Relaxed structures: Fm-3m CdO(100) on P2/c MgWO4(11-1)

4 cells of CdO(100) on 1 of MgWO4(11-1), with [01-1] along [101]; the film is strained by +1.9% and −1.6% in the plane and +0.1% along its normal. The learned potential PET-MAD placed the film on the substrate, for up to three pairs of terminations. DFT then relaxed up to 6 Å on each side of the interface, with the rest of the substrate held and the rest of the film rigid, and the same atoms of each slab alone.

The interface (40 Cd, 14 Mg, 96 O and 14 W atoms), relaxed in r2SCAN+rVV10:
164
Lattice="6.7404 0 0 3.193 6.5907 0 0 0 56" pbc="T T F"
O 6.048 5.071 6.621
O 3.494 5.182 6.639
O 5.245 0.615 6.868
Mg 3.321 0.493 7.401
O 1.34 1.026 7.427
O 3.658 2.734 7.396
W 5.015 4.012 7.627
W 9.805 6.537 7.721
Mg 1.688 3.04 7.978
O 6.362 3.006 8.307
O 8.542 4.996 8.593
O 4.561 5.107 8.964
O 3.582 0.327 9.435
O 6.269 0.431 9.578
O 1.852 2.356 9.887
Mg 6.566 2.302 10.32
W 8.191 5.566 10.365
O 4.555 2.744 10.507
O 6.829 4.425 10.642
W 3.21 1.598 10.79
Mg 4.818 4.832 10.914
O 2.783 4.796 11.274
O 1.838 0.156 11.549
O 4.546 0.265 11.705
O 6.806 2.059 12.371
O 2.771 2.172 12.559
O 5.022 4.12 12.819
W 1.418 0.711 13.308
Mg 3.015 4.068 13.271
O 7.748 4.491 13.437
O 3.249 6.165 13.57
W 6.385 3.355 13.699
Mg 7.982 6.589 13.736
O 5.974 6.536 14.188
O 5.033 1.894 14.448
O 0.997 2.007 14.636
O 3.259 3.804 15.279
O 5.963 3.917 15.467
O 8.215 5.866 15.727
W 4.611 2.456 16.216
Mg 6.208 5.813 16.179
O 4.2 6.236 16.345
O 3.249 1.32 16.478
Mg 1.241 1.743 16.644
W 2.838 5.1 16.607
O 5.974 1.691 17.096
O 8.226 3.639 17.356
O 4.19 3.752 17.544
O 6.452 5.55 18.187
O 9.156 5.663 18.375
O 1.475 1.02 18.635
Mg 6.208 0.968 19.087
W 7.804 4.202 19.124
O 4.2 1.391 19.253
O 6.442 3.065 19.386
W 2.838 0.254 19.515
Mg 4.434 3.488 19.552
O 2.427 3.436 20.004
O 4.678 5.384 20.264
O 7.383 5.497 20.452
O 6.456 0.707 21.092
O 2.416 0.818 21.279
O 4.673 2.784 21.543
Mg 2.668 2.714 22.039
W 4.237 5.947 22.013
O 7.393 3.153 22.183
O 2.883 4.825 22.328
W 6.028 2.014 22.422
Mg 7.617 5.229 22.489
O 5.593 5.193 22.929
O 4.641 0.549 23.136
O 0.648 0.659 23.334
O 2.95 2.537 24.058
O 5.633 2.554 24.173
O 7.828 4.505 24.663
Mg 5.734 4.46 24.845
W 4.228 1.058 24.925
Mg 0.824 0.379 25.29
O 6.058 6.51 25.298
O 3.839 4.869 25.46
W 2.376 3.601 25.553
O 5.606 0.347 25.744
O 1.233 2.191 26.058
O 3.946 2.352 26.248
O 2.29 4.072 27.469
Cd 7.614 2.111 28.229
Cd 4.158 5.392 28.172
Cd 7.463 5.523 28.191
Cd 4.418 2.023 28.32
O 5.858 3.846 28.281
O 2.614 0.461 28.381
O 6.069 0.41 28.45
Cd 2.611 0.458 30.604
Cd 6.022 0.462 30.647
O 4.227 2.169 30.587
O 7.679 2.189 30.558
Cd 2.53 3.784 30.637
Cd 5.911 3.796 30.575
O 4.141 5.359 30.604
O 7.581 5.389 30.606
O 2.623 0.482 32.935
O 5.993 0.482 32.935
Cd 4.264 2.13 32.935
Cd 7.634 2.13 32.935
O 2.535 3.777 32.935
O 5.905 3.777 32.935
Cd 4.176 5.425 32.935
Cd 7.546 5.425 32.935
Cd 2.623 0.482 35.291
Cd 5.993 0.482 35.291
O 4.264 2.13 35.291
O 7.634 2.13 35.291
Cd 2.535 3.777 35.291
Cd 5.905 3.777 35.291
O 4.176 5.425 35.291
O 7.546 5.425 35.291
O 2.623 0.482 37.646
O 5.993 0.482 37.646
Cd 4.264 2.13 37.646
Cd 7.634 2.13 37.646
O 2.535 3.777 37.646
O 5.905 3.777 37.646
Cd 4.176 5.425 37.646
Cd 7.546 5.425 37.646
Cd 2.623 0.482 40.002
Cd 5.993 0.482 40.002
O 4.264 2.13 40.002
O 7.634 2.13 40.002
Cd 2.535 3.777 40.002
Cd 5.905 3.777 40.002
O 4.176 5.425 40.002
O 7.546 5.425 40.002
O 2.623 0.482 42.357
O 5.993 0.482 42.357
Cd 4.264 2.13 42.357
Cd 7.634 2.13 42.357
O 2.535 3.777 42.357
O 5.905 3.777 42.357
Cd 4.176 5.425 42.357
Cd 7.546 5.425 42.357
Cd 2.623 0.482 44.713
Cd 5.993 0.482 44.713
O 4.264 2.13 44.713
O 7.634 2.13 44.713
Cd 2.535 3.777 44.713
Cd 5.905 3.777 44.713
O 4.176 5.425 44.713
O 7.546 5.425 44.713
O 2.623 0.482 47.038
O 5.993 0.482 47.038
Cd 4.263 2.128 47.047
Cd 7.633 2.128 47.047
O 2.534 3.777 47.038
O 5.904 3.777 47.038
Cd 4.175 5.424 47.047
Cd 7.545 5.424 47.047
Cd 2.623 0.48 49.367
Cd 5.993 0.48 49.367
O 4.262 2.128 49.375
O 7.632 2.128 49.375
Cd 2.534 3.776 49.367
Cd 5.905 3.776 49.367
O 4.173 5.424 49.375
O 7.543 5.424 49.375

The slab of P2/c MgWO4(11-1) alone (14 Mg, 56 O and 14 W atoms), relaxed in r2SCAN+rVV10:
84
Lattice="6.7404 0 0 3.193 6.5907 0 0 0 33.6" pbc="T T F"
O 6.048 5.071 7.011
O 3.494 5.182 7.029
O 5.245 0.615 7.258
Mg 3.321 0.493 7.791
O 1.34 1.026 7.817
O 3.658 2.734 7.786
W 5.015 4.012 8.017
W 9.805 6.537 8.111
Mg 1.688 3.04 8.368
O 6.362 3.006 8.697
O 8.542 4.996 8.983
O 4.561 5.107 9.355
O 3.582 0.327 9.825
O 6.269 0.431 9.968
O 1.852 2.356 10.277
Mg 6.566 2.302 10.71
W 8.191 5.566 10.756
O 4.555 2.744 10.897
O 6.829 4.425 11.032
W 3.21 1.598 11.18
Mg 4.818 4.832 11.304
O 2.783 4.796 11.664
O 1.838 0.156 11.939
O 4.546 0.265 12.095
O 6.806 2.059 12.761
O 2.771 2.172 12.949
O 5.022 4.12 13.21
W 1.418 0.711 13.698
Mg 3.015 4.068 13.661
O 7.748 4.491 13.828
O 3.249 6.165 13.96
W 6.385 3.355 14.089
Mg 7.982 6.589 14.126
O 5.974 6.536 14.578
O 5.033 1.894 14.838
O 0.997 2.007 15.026
O 3.259 3.804 15.669
O 5.963 3.917 15.857
O 8.215 5.866 16.117
W 4.611 2.456 16.606
Mg 6.208 5.813 16.569
O 4.2 6.236 16.735
O 3.249 1.32 16.868
Mg 1.241 1.743 17.034
W 2.838 5.1 16.997
O 5.974 1.691 17.486
O 8.226 3.639 17.746
O 4.19 3.752 17.934
O 6.452 5.55 18.577
O 9.156 5.663 18.765
O 1.475 1.02 19.025
Mg 6.208 0.968 19.477
W 7.804 4.202 19.514
O 4.2 1.391 19.643
O 6.442 3.065 19.776
W 2.838 0.254 19.905
Mg 4.434 3.488 19.942
O 2.427 3.436 20.394
O 4.678 5.384 20.654
O 7.383 5.497 20.842
O 6.45 0.698 21.506
O 2.421 0.81 21.667
O 4.665 2.76 21.94
Mg 2.633 2.719 22.305
W 4.248 5.957 22.429
O 7.365 3.121 22.574
O 2.899 4.813 22.706
W 5.998 1.983 22.842
Mg 7.628 5.247 22.896
O 5.604 5.187 23.322
O 4.728 0.528 23.625
O 0.681 0.637 23.779
O 2.901 2.45 24.253
O 5.647 2.552 24.621
O 7.838 4.532 24.908
Mg 5.767 4.509 25.243
W 4.388 1.034 25.48
W 2.446 3.535 25.603
Mg 0.94 0.47 25.821
O 3.798 4.824 25.819
O 6.12 6.536 25.766
O 5.746 0.35 26.333
O 3.954 2.376 26.584
O 1.404 2.47 26.593

The strained slab of Fm-3m CdO(100) alone (40 Cd and 40 O atoms), relaxed in r2SCAN+rVV10:
80
Lattice="6.7404 0 0 3.193 6.5907 0 0 0 34.56" pbc="T T F"
O 2.617 0.502 6.722
O 5.987 0.502 6.723
Cd 4.25 2.15 6.74
Cd 7.62 2.15 6.74
O 2.514 3.799 6.722
O 5.883 3.799 6.722
Cd 4.162 5.446 6.74
Cd 7.532 5.445 6.74
Cd 2.61 0.503 9.059
Cd 5.98 0.503 9.059
O 4.25 2.151 9.061
O 7.62 2.151 9.061
Cd 2.521 3.798 9.059
Cd 5.891 3.798 9.058
O 4.162 5.446 9.061
O 7.532 5.446 9.061
O 2.61 0.503 11.392
O 5.98 0.503 11.392
Cd 4.251 2.151 11.392
Cd 7.621 2.151 11.392
O 2.521 3.798 11.392
O 5.892 3.798 11.392
Cd 4.162 5.446 11.392
Cd 7.532 5.446 11.392
Cd 2.61 0.503 13.748
Cd 5.98 0.503 13.748
O 4.251 2.151 13.748
O 7.621 2.151 13.748
Cd 2.521 3.798 13.748
Cd 5.892 3.798 13.748
O 4.162 5.446 13.748
O 7.532 5.446 13.748
O 2.61 0.503 16.103
O 5.98 0.503 16.103
Cd 4.251 2.151 16.103
Cd 7.621 2.151 16.103
O 2.521 3.798 16.103
O 5.892 3.798 16.103
Cd 4.162 5.446 16.103
Cd 7.532 5.446 16.103
Cd 2.61 0.503 18.459
Cd 5.98 0.503 18.459
O 4.251 2.151 18.459
O 7.621 2.151 18.459
Cd 2.521 3.798 18.459
Cd 5.892 3.798 18.459
O 4.162 5.446 18.459
O 7.532 5.446 18.459
O 2.61 0.503 20.814
O 5.98 0.503 20.814
Cd 4.251 2.151 20.814
Cd 7.621 2.151 20.814
O 2.521 3.798 20.814
O 5.892 3.798 20.814
Cd 4.162 5.446 20.814
Cd 7.532 5.446 20.814
Cd 2.61 0.503 23.169
Cd 5.98 0.503 23.169
O 4.251 2.151 23.169
O 7.621 2.151 23.169
Cd 2.521 3.798 23.169
Cd 5.892 3.798 23.169
O 4.162 5.446 23.169
O 7.532 5.446 23.169
O 2.609 0.503 25.495
O 5.98 0.503 25.495
Cd 4.25 2.149 25.504
Cd 7.62 2.149 25.504
O 2.521 3.798 25.495
O 5.891 3.798 25.495
Cd 4.162 5.445 25.504
Cd 7.532 5.445 25.504
Cd 2.61 0.501 27.824
Cd 5.98 0.501 27.824
O 4.248 2.15 27.832
O 7.618 2.15 27.832
Cd 2.521 3.797 27.824
Cd 5.891 3.797 27.824
O 4.16 5.445 27.832
O 7.53 5.445 27.832
